Relaxed structures from a DFT study of interstitial H in amorphous In-Sn-Zn oxide (In:Sn:Zn = 3:1:2)

They can include metastable forms and reference structures, such as a clean host or a free molecule. Learned potentials proposed many of the starting structures, and made any amorphous part.

A periodic cell (HIn30O85Sn10Zn20, charge -1), relaxed in HSE06:
146
Lattice="12.2497 0 0 0 12.2497 0 0 0 12.2497" pbc="T T T"
In 2.175 6.29 0.023
O 5.382 8.556 0.222
O 9.366 5.871 0.294
In 11.379 6.452 0.283
O 10.044 11.202 0.358
In 5.291 6.334 0.657
In 7.509 12.229 0.716
O 8.942 1.507 0.829
In 9.553 3.602 0.799
O 5.452 4.122 0.86
O 8.137 8.635 0.941
Sn 10.002 9.324 1.113
O 2.546 11.537 1.075
O 5.556 11.458 1.348
O 4.127 1.555 1.441
O 1.458 2.539 1.441
In 3.482 3.5 1.458
O 0.591 5.505 1.498
O 3.502 5.956 1.62
In 2.123 9.57 1.619
In 10.714 0.761 1.663
Zn 8.504 6.685 1.895
Zn 5.513 9.595 1.859
O 10.705 7.624 1.964
O 11.083 2.852 2.065
O 6.554 6.3 2.308
O 0.049 11.84 2.318
Zn 6.676 4.215 2.426
H 0.698 9.023 2.382
In 1.744 0.751 2.528
O 8.591 4.376 2.487
Sn 0.462 3.891 2.727
O 3.825 9.281 2.783
O 7.434 12.203 2.926
In 5.262 0.568 3.024
O 9.765 10.069 2.986
O 2.581 4.089 3.338
O 5.938 2.603 3.353
In 3.143 6.103 3.638
O 6.438 9.146 3.668
Zn 7.984 10.393 3.76
O 10.29 0.588 3.934
O 3.258 0.995 3.927
Zn 10.831 7.719 3.872
O 0.758 2.261 3.992
O 8.833 6.882 3.962
In 11.436 11.055 4.088
O 11.429 4.421 4.347
O 1.342 6.688 4.255
In 6.691 7.071 4.261
In 9.226 4.777 4.449
Zn 8.399 0.704 4.476
O 4.573 7.237 4.64
O 11.947 9.159 4.617
Sn 4.604 9.345 4.657
O 4.996 11.415 4.718
Zn 1.504 8.466 4.849
In 11.148 2.238 4.929
O 6.81 4.91 4.853
O 0.846 11.916 5.042
In 2.464 2.567 5.217
O 9.121 2.755 5.237
Sn 6.066 3.07 5.236
Zn 2.895 11.804 5.231
O 2.768 9.823 5.312
Zn 0.299 5.666 5.644
O 8.159 11.112 5.612
O 11.046 7.008 5.724
O 6.857 1.262 5.763
O 4.266 3.394 5.885
O 1.786 4.339 6.17
Zn 9.152 7.374 6.251
O 7.184 7.604 6.366
O 9 5.378 6.495
In 6.177 11.555 6.487
O 2.418 0.911 6.72
O 4.99 9.574 6.699
O 11.319 10.809 6.736
O 12.058 1.95 6.826
In 11.731 8.736 6.773
O 1.481 7.979 6.88
Zn 3.541 4.92 7.006
In 6.96 5.57 7.019
Sn 0.58 12.159 6.999
In 8.383 2.177 7.178
O 6.695 3.458 7.156
Zn 3 9.32 7.343
O 9.737 0.691 7.491
In 9.298 10.88 7.514
O 5.013 5.926 7.677
O 9.707 8.684 7.653
Zn 6.424 8.801 7.815
Zn 1.116 3.851 7.923
Zn 10.208 5.159 7.916
O 12.122 5.434 7.948
O 1.984 10.974 8.067
O 5.074 0.317 8.162
O 7.224 10.672 8.172
In 5.5 2.441 8.534
O 9.701 3.294 8.526
Sn 11.085 1.819 8.649
O 3.431 2.607 8.679
O 2.476 5.227 8.711
In 3.042 0.491 8.807
In 1.327 6.95 8.784
O 12.1 8.5 8.936
O 0.03 0.254 8.959
O 7.322 1.481 9.018
O 7.472 5.599 9.04
O 2.69 8.584 9.242
O 0.273 3.066 9.544
Zn 1.174 9.886 9.526
O 10.014 10.49 9.611
In 5.551 6.199 9.67
O 10.213 6.18 9.715
O 5.798 8.401 9.706
Sn 10.276 8.471 9.715
In 6.395 11.815 9.79
Zn 11.754 4.909 10.036
O 5.427 3.881 10.1
Zn 8.579 2.35 10.199
In 3.369 4.075 10.15
O 8.461 7.957 10.244
O 10.064 1.16 10.279
O 4.487 11.002 10.563
Sn 8.495 5.799 10.716
O 2.685 0.925 10.846
In 3.979 8.958 10.82
Sn 10.989 11.732 10.829
O 0.622 6.346 10.889
O 4.008 6.22 11.079
O 0.391 10.626 11.064
O 8.158 3.801 11.359
Sn 7.102 8.746 11.421
O 7.367 10.75 11.354
O 6.207 1.082 11.541
O 6.797 6.533 11.506
In 0.593 2.771 11.742
Zn 6.254 3.062 11.696
O 10.817 8.412 11.705
O 11.232 4.105 11.781
Zn 1.437 12.033 11.799
O 2.36 4.047 11.876
O 12.035 0.868 12.047
In 4.267 0.16 12.154
O 2.508 8.405 12.221

A periodic cell (HIn30O85Sn10Zn20, charge -1), relaxed in r2SCAN:
146
Lattice="12.2497 0 0 0 12.2497 0 0 0 12.2497" pbc="T T T"
In 2.109 6.137 0.132
O 9.585 5.883 0.231
O 5.316 8.543 0.203
In 11.567 6.817 0.318
O 9.828 11.245 0.351
In 5.282 6.315 0.631
In 7.469 12.222 0.671
O 8.865 1.557 0.836
In 9.646 3.611 0.795
O 5.463 4.106 0.782
O 1.189 7.91 0.805
O 8.07 8.63 0.968
Sn 9.893 9.389 1.176
O 5.483 11.41 1.307
O 4.244 1.561 1.421
O 2.481 11.49 1.369
O 1.466 2.427 1.522
In 3.522 3.453 1.543
O 0.473 5.39 1.532
In 10.595 0.747 1.704
O 3.523 5.903 1.656
Zn 5.325 9.572 1.844
Zn 8.597 6.621 1.906
In 1.876 9.516 1.86
O 10.606 7.667 1.998
O 10.983 2.785 2.31
Zn 6.701 4.204 2.336
O 6.553 6.274 2.261
O 12.187 11.783 2.256
O 8.612 4.459 2.417
Sn 0.444 3.815 2.729
In 1.612 0.684 2.791
O 3.686 9.095 2.84
O 7.401 12.185 2.897
In 5.278 0.585 3.013
O 9.728 10.127 3.049
O 5.896 2.688 3.348
O 2.629 4.082 3.408
Zn 11.719 7.592 3.517
O 0.5 9.322 3.508
In 3.102 6.127 3.646
O 6.354 9.131 3.606
Zn 7.905 10.347 3.738
O 10.276 0.531 3.991
O 3.33 1.08 3.964
O 8.735 6.884 3.951
O 0.777 2.291 4.095
In 11.459 10.958 4.088
O 1.251 6.746 4.227
In 6.641 7.048 4.215
O 11.458 4.515 4.388
In 9.243 4.836 4.414
Zn 8.395 0.636 4.468
O 4.524 7.2 4.732
Sn 4.596 9.319 4.695
O 5.013 11.393 4.686
In 11.085 2.27 4.876
O 6.828 4.963 4.877
O 0.948 11.934 4.898
Zn 1.599 8.522 4.95
O 9.086 2.832 5.205
Sn 6.134 3.114 5.242
In 2.55 2.616 5.273
Zn 3.056 11.87 5.287
O 11.151 7.513 5.37
O 2.816 9.902 5.424
O 8.131 11.062 5.575
O 6.898 1.263 5.718
Zn 0.278 5.696 5.66
Zn 9.224 7.536 5.885
O 4.389 3.252 6.173
O 1.941 4.433 6.152
O 7.249 7.701 6.32
O 9.18 5.572 6.441
O 11.399 10.724 6.407
In 6.178 11.566 6.483
O 2.472 0.911 6.738
O 12.09 1.964 6.745
O 5.026 9.574 6.736
O 1.534 8.016 6.888
In 11.787 8.71 6.918
Sn 0.649 12.194 6.894
Zn 3.628 5.058 6.974
In 7.117 5.666 7.011
O 6.825 3.538 7.142
In 8.413 2.165 7.16
O 9.794 0.663 7.371
Zn 3.074 9.346 7.413
In 9.308 10.866 7.426
O 12.173 5.616 7.632
O 5.103 6.021 7.633
O 9.75 8.684 7.617
Zn 6.503 8.816 7.806
Zn 1.122 3.965 7.872
Zn 10.288 5.196 7.919
O 5.092 0.372 8.043
O 1.991 10.953 8.076
O 7.259 10.699 8.168
In 5.427 2.514 8.36
O 9.752 3.32 8.465
Sn 11.134 1.827 8.58
O 2.537 5.22 8.69
O 0.036 0.215 8.841
In 1.342 6.917 8.843
O 3.413 2.462 8.93
In 3.071 0.386 8.96
O 7.315 1.571 8.989
O 7.52 5.649 9.041
O 12.127 8.501 9.02
O 2.681 8.582 9.271
O 0.294 3.135 9.428
O 10.01 10.528 9.525
Zn 1.188 9.934 9.574
O 10.303 6.136 9.705
In 5.557 6.228 9.662
O 5.776 8.467 9.705
Sn 10.248 8.514 9.699
In 6.423 11.943 9.731
O 5.457 3.962 10.005
O 10.038 1.154 10.171
Zn 8.616 2.424 10.16
In 3.397 4.113 10.198
O 8.448 7.958 10.209
Zn 11.669 4.771 10.294
O 4.377 11.283 10.349
Sn 8.552 5.817 10.724
O 0.643 6.226 10.838
In 4.006 9.162 10.772
Sn 10.902 11.736 10.844
O 2.38 0.89 11.068
O 3.94 6.266 11.106
O 0.307 10.612 11.076
O 7.261 10.748 11.302
O 8.184 3.836 11.353
Sn 7.081 8.739 11.428
O 6.167 1.092 11.507
O 6.818 6.547 11.498
Zn 6.266 3.063 11.602
In 0.817 2.48 11.671
O 10.71 8.582 11.701
O 11.318 3.662 11.791
O 2.403 3.971 11.945
H 2.773 9.575 11.994
O 11.909 0.771 12.108
In 4.168 0.17 12.176
Zn 1.271 11.838 12.158

A periodic cell (HIn30O85Sn10Zn20, charge -1), relaxed in HSE06:
146
Lattice="12.2497 0 0 0 12.2497 0 0 0 12.2497" pbc="T T T"
In 2.111 6.138 0.124
O 9.596 5.881 0.233
O 5.321 8.542 0.193
In 11.578 6.832 0.33
O 9.854 11.232 0.355
In 5.288 6.307 0.631
In 7.457 12.233 0.677
O 8.876 1.541 0.836
In 9.649 3.608 0.798
O 5.451 4.103 0.806
O 1.207 7.912 0.812
O 8.074 8.635 0.96
Sn 9.888 9.386 1.177
O 5.474 11.425 1.305
O 4.223 1.559 1.424
O 2.457 11.475 1.356
O 1.461 2.435 1.511
In 3.506 3.45 1.524
O 0.477 5.384 1.52
O 3.522 5.933 1.64
In 10.605 0.753 1.699
Zn 5.317 9.58 1.834
Zn 8.597 6.604 1.911
In 1.876 9.514 1.874
O 10.611 7.679 1.996
O 10.99 2.786 2.297
O 6.549 6.266 2.266
O 12.185 11.814 2.279
Zn 6.696 4.198 2.36
O 8.615 4.444 2.42
Sn 0.441 3.816 2.717
In 1.616 0.695 2.762
O 3.686 9.131 2.842
O 7.388 12.181 2.89
In 5.265 0.586 3.009
O 9.736 10.128 3.044
O 5.913 2.661 3.368
O 2.616 4.098 3.374
Zn 11.706 7.619 3.534
O 0.5 9.336 3.511
In 3.088 6.135 3.619
O 6.352 9.122 3.614
Zn 7.905 10.348 3.739
O 3.312 1.073 3.95
O 10.271 0.539 3.989
O 8.72 6.855 3.955
O 0.777 2.298 4.077
In 11.461 10.976 4.087
O 1.258 6.754 4.235
In 6.632 7.033 4.218
O 11.455 4.51 4.37
In 9.239 4.823 4.419
Zn 8.388 0.632 4.46
O 4.514 7.207 4.695
Sn 4.604 9.325 4.687
O 5.015 11.403 4.688
In 11.091 2.267 4.859
O 6.817 4.944 4.89
O 0.945 11.928 4.912
Zn 1.592 8.53 4.961
O 9.107 2.836 5.219
In 2.539 2.609 5.26
Sn 6.124 3.103 5.253
Zn 3.044 11.867 5.278
O 11.133 7.531 5.38
O 2.833 9.894 5.422
O 8.123 11.063 5.581
O 6.909 1.271 5.73
Zn 0.286 5.681 5.651
Zn 9.211 7.514 5.891
O 4.372 3.267 6.122
O 1.927 4.405 6.155
O 7.237 7.671 6.323
O 9.164 5.556 6.446
O 11.396 10.724 6.408
In 6.18 11.571 6.48
O 2.464 0.921 6.731
O 12.06 1.933 6.726
O 5.037 9.58 6.717
O 1.499 8.046 6.899
In 11.758 8.717 6.927
Sn 0.652 12.196 6.889
Zn 3.629 5.016 6.989
In 7.109 5.648 7.025
In 8.415 2.166 7.158
O 6.809 3.52 7.152
O 9.767 0.656 7.397
Zn 3.068 9.354 7.406
In 9.303 10.87 7.432
O 12.167 5.625 7.628
O 9.738 8.7 7.64
O 5.106 5.988 7.659
Zn 6.503 8.821 7.795
Zn 1.104 3.98 7.88
Zn 10.281 5.193 7.926
O 5.112 0.38 8.047
O 2.012 10.976 8.078
O 7.257 10.708 8.166
In 5.467 2.506 8.413
O 9.757 3.298 8.457
Sn 11.135 1.808 8.568
O 2.52 5.224 8.697
O 0.04 0.212 8.811
In 1.331 6.923 8.84
In 3.092 0.401 8.941
O 3.454 2.468 8.933
O 7.33 1.567 9.01
O 12.109 8.494 9.023
O 7.522 5.662 9.055
O 2.685 8.576 9.264
O 0.277 3.123 9.421
O 10.008 10.536 9.542
Zn 1.186 9.932 9.551
O 10.293 6.114 9.715
In 5.569 6.229 9.674
O 5.785 8.464 9.713
Sn 10.245 8.536 9.716
In 6.435 11.938 9.737
O 5.459 3.963 10.027
O 10.071 1.148 10.174
Zn 8.653 2.428 10.157
In 3.403 4.125 10.19
O 8.463 7.959 10.24
Zn 11.67 4.768 10.313
O 4.399 11.296 10.349
Sn 8.557 5.822 10.736
O 0.643 6.233 10.845
In 4.019 9.179 10.752
Sn 10.902 11.732 10.862
O 0.302 10.62 11.048
O 2.401 0.894 11.051
O 3.954 6.242 11.106
O 7.26 10.748 11.314
O 8.199 3.839 11.355
Sn 7.082 8.739 11.433
O 6.173 1.096 11.519
O 6.824 6.548 11.506
Zn 6.278 3.077 11.62
In 0.812 2.478 11.67
O 10.715 8.584 11.71
O 11.317 3.645 11.797
O 2.404 3.965 11.927
H 2.773 9.589 11.948
O 11.925 0.763 12.107
Zn 1.294 11.834 12.113
In 4.18 0.184 12.167

A periodic cell (HIn30O85Sn10Zn20, charge -1), relaxed in r2SCAN:
146
Lattice="12.2497 0 0 0 12.2497 0 0 0 12.2497" pbc="T T T"
In 2.156 6.278 0.011
In 11.267 6.366 0.23
H 0.125 9.751 0.245
O 5.39 8.618 0.307
O 9.188 5.833 0.358
O 9.985 11.2 0.387
In 5.269 6.391 0.72
In 7.571 12.151 0.709
O 8.94 1.489 0.812
In 9.396 3.609 0.837
O 5.434 4.133 0.893
O 2.546 11.535 0.871
O 8.189 8.679 0.967
Sn 10.151 9.272 1.18
O 0.009 9.471 1.197
O 5.517 11.467 1.341
O 0.574 5.514 1.443
O 3.994 1.537 1.48
In 3.463 3.591 1.479
O 1.463 2.639 1.566
In 2.047 9.645 1.596
In 10.729 0.771 1.7
O 3.465 5.996 1.663
O 11.152 2.908 1.832
Zn 5.454 9.63 1.933
Zn 8.511 6.822 1.982
O 10.571 7.418 1.986
In 1.974 0.778 2.334
O 6.551 6.304 2.347
O 0.197 12.028 2.393
Zn 6.628 4.24 2.475
O 8.519 4.172 2.617
Sn 0.37 3.974 2.802
O 3.673 9.375 2.851
O 7.419 12.1 2.909
In 5.289 0.566 3.027
O 9.829 10.018 3.042
O 5.848 2.595 3.377
O 2.575 4.173 3.392
Zn 11.465 7.019 3.589
In 3.015 6.21 3.677
O 6.353 9.151 3.69
Zn 8.029 10.269 3.735
O 10.245 0.486 3.822
O 3.193 1.013 3.995
O 11.41 5.047 4.026
O 1.253 7.181 4.022
In 11.59 10.906 3.979
O 8.725 6.847 4.051
O 0.584 2.561 4.213
In 6.623 7.042 4.325
Zn 8.43 0.593 4.416
Zn 1.204 9.055 4.449
In 9.288 4.748 4.468
O 4.489 7.262 4.686
Sn 4.521 9.34 4.728
O 5.001 11.423 4.746
O 6.755 4.891 4.912
In 2.447 2.707 5.145
O 0.325 0.075 5.264
In 11.228 1.743 5.256
Sn 6.069 3.038 5.275
Zn 3.07 11.859 5.331
O 9.406 2.801 5.355
O 2.658 9.914 5.423
O 11.204 7.325 5.512
O 8.241 11.027 5.587
O 7.012 1.242 5.703
Zn 0.58 6.091 5.82
O 4.263 3.284 5.997
O 1.929 4.659 6.027
Zn 9.213 7.457 6
O 7.191 7.627 6.399
O 9.078 5.486 6.488
In 6.3 11.483 6.46
O 4.954 9.534 6.743
O 2.434 0.674 6.787
O 11.467 10.58 6.842
O 1.549 7.675 6.903
Zn 3.602 4.934 7.04
In 11.868 8.596 6.975
O 0.032 2.32 7.09
In 7.026 5.595 7.068
In 8.505 2.139 7.178
O 6.779 3.432 7.167
Sn 0.661 11.976 7.182
O 10.033 0.695 7.303
Zn 2.99 9.137 7.367
In 9.403 10.812 7.486
O 9.763 8.571 7.632
Zn 1.047 3.882 7.695
O 5.03 5.962 7.687
Zn 10.201 5.124 7.921
O 12.119 5.464 7.906
Zn 6.418 8.73 7.88
O 5.25 0.223 8.069
O 7.341 10.594 8.154
O 1.988 10.759 8.215
O 3.505 2.283 8.485
In 5.558 2.42 8.536
O 9.746 3.281 8.605
In 3.267 0.173 8.826
Sn 11.229 1.882 8.765
O 2.487 4.928 8.755
In 1.445 6.765 8.9
O 7.411 1.442 8.982
O 0.072 0.224 9.052
O 7.345 5.392 9.116
O 12.149 8.359 9.06
O 2.715 8.444 9.262
O 10.047 10.429 9.593
In 5.372 5.959 9.742
O 10.162 6.123 9.706
O 5.799 8.419 9.742
Sn 10.234 8.369 9.689
Zn 1.21 9.686 9.718
In 6.481 11.765 9.741
O 0.382 3.078 9.785
Zn 11.751 4.879 9.987
In 2.95 3.336 10.116
O 10.022 1.097 10.211
Zn 8.587 2.348 10.231
O 5.121 3.76 10.161
O 8.387 7.889 10.174
O 4.393 11.043 10.412
Sn 8.421 5.758 10.733
O 2.785 1.076 10.802
O 0.608 6.283 10.869
In 4.003 8.847 10.856
Sn 10.931 11.7 10.865
O 0.397 10.639 11.12
O 3.989 6.522 11.162
O 7.349 10.724 11.341
O 8.034 3.748 11.371
Sn 7.111 8.7 11.447
O 6.21 1.063 11.519
O 6.719 6.515 11.509
Zn 1.434 12.202 11.622
Zn 6.152 3.05 11.694
O 11.019 4.228 11.72
O 10.714 8.299 11.662
O 2.338 4.07 11.901
O 12.011 0.895 12.036
In 0.351 2.936 12.036
In 4.31 0.158 12.11
O 2.41 8.45 12.229

A periodic cell (HIn30O85Sn10Zn20, charge -1), relaxed in HSE06:
146
Lattice="12.2497 0 0 0 12.2497 0 0 0 12.2497" pbc="T T T"
In 11.266 6.365 0.234
O 5.403 8.617 0.305
H 0.127 9.783 0.257
O 9.191 5.825 0.371
O 10.023 11.19 0.378
In 5.284 6.393 0.718
In 7.543 12.178 0.714
O 8.941 1.476 0.812
In 9.388 3.605 0.845
O 5.418 4.14 0.913
O 2.542 11.553 0.86
O 8.208 8.683 0.957
Sn 10.166 9.278 1.18
O 0.033 9.495 1.204
In 3.445 3.597 1.437
O 0.58 5.522 1.425
O 5.496 11.485 1.356
O 3.977 1.547 1.477
In 2.074 9.652 1.538
O 1.45 2.659 1.554
O 3.461 6.048 1.619
In 10.726 0.763 1.693
O 11.141 2.896 1.81
Zn 5.436 9.638 1.931
Zn 8.509 6.839 1.983
O 10.577 7.436 1.98
In 1.974 0.796 2.308
O 6.54 6.307 2.359
O 0.2 12.07 2.409
Zn 6.612 4.24 2.504
O 8.503 4.134 2.625
Sn 0.329 3.988 2.758
O 3.646 9.381 2.846
O 7.408 12.115 2.902
In 5.279 0.576 3.03
O 9.832 10.038 3.024
O 2.588 4.235 3.331
O 5.836 2.581 3.408
In 3.015 6.276 3.608
Zn 11.443 7.024 3.598
O 6.34 9.159 3.693
Zn 8.03 10.286 3.729
O 10.257 0.502 3.82
O 3.156 1.039 3.991
O 11.36 5.049 3.955
O 1.254 7.195 4.023
In 11.602 10.926 3.969
O 8.708 6.825 4.053
O 0.578 2.622 4.202
In 6.614 7.041 4.333
Zn 8.436 0.601 4.41
In 9.276 4.729 4.464
Zn 1.2 9.08 4.463
O 4.482 7.287 4.653
Sn 4.518 9.361 4.719
O 4.991 11.445 4.743
O 6.741 4.875 4.927
In 2.479 2.83 5.003
O 0.297 0.079 5.316
In 11.253 1.753 5.251
Sn 6.068 3.027 5.297
Zn 3.065 11.898 5.344
O 9.422 2.792 5.368
O 2.675 9.924 5.425
O 11.203 7.309 5.527
O 8.232 11.032 5.59
O 7.017 1.249 5.714
Zn 0.642 6.15 5.8
O 4.252 3.288 5.96
O 1.934 4.68 6.012
Zn 9.206 7.426 6.011
O 7.181 7.593 6.4
O 9.067 5.46 6.489
In 6.304 11.483 6.457
O 4.973 9.542 6.72
O 2.425 0.591 6.867
O 1.523 7.687 6.915
O 11.463 10.551 6.876
In 11.834 8.572 6.999
O 12.237 2.35 7.09
Zn 3.611 4.889 7.064
In 7.026 5.573 7.079
In 8.51 2.129 7.181
O 6.771 3.41 7.185
Sn 0.664 11.916 7.211
O 10.005 0.677 7.339
Zn 2.98 9.142 7.37
In 9.405 10.811 7.499
Zn 1.018 3.896 7.647
O 5.041 5.927 7.711
O 9.747 8.559 7.654
Zn 10.188 5.114 7.934
O 12.107 5.463 7.944
Zn 6.427 8.735 7.871
O 5.271 0.197 8.081
O 7.352 10.596 8.15
O 1.98 10.714 8.262
O 3.559 2.267 8.488
In 5.591 2.397 8.581
O 9.742 3.261 8.609
O 2.467 4.902 8.744
In 3.287 0.151 8.82
Sn 11.228 1.869 8.758
In 1.44 6.745 8.891
O 0.062 0.216 9.043
O 7.418 1.427 9.006
O 7.359 5.401 9.129
O 12.134 8.332 9.07
O 2.729 8.396 9.26
O 10.053 10.418 9.607
O 10.148 6.116 9.724
Sn 10.233 8.365 9.707
Zn 1.209 9.631 9.747
In 6.487 11.74 9.743
O 0.366 3.054 9.799
In 5.389 5.923 9.753
O 5.831 8.446 9.753
Zn 11.755 4.873 9.993
In 2.943 3.315 10.088
O 10.049 1.095 10.225
Zn 8.612 2.349 10.229
O 5.12 3.749 10.176
O 8.403 7.889 10.217
O 4.41 11.037 10.424
O 2.803 1.059 10.778
Sn 8.425 5.762 10.751
In 4.03 8.829 10.83
O 0.617 6.282 10.865
Sn 10.939 11.694 10.864
O 0.396 10.64 11.116
O 4.015 6.516 11.153
O 8.044 3.748 11.378
O 7.343 10.735 11.363
O 6.199 1.068 11.543
O 6.724 6.514 11.511
Sn 7.119 8.711 11.457
Zn 1.436 12.204 11.591
Zn 6.159 3.062 11.713
O 11.026 4.237 11.738
O 10.73 8.293 11.672
O 2.343 4.058 11.871
O 12.022 0.891 12.037
In 0.335 2.924 12.02
In 4.309 0.162 12.107
In 2.17 6.277 12.219
O 2.428 8.458 12.186
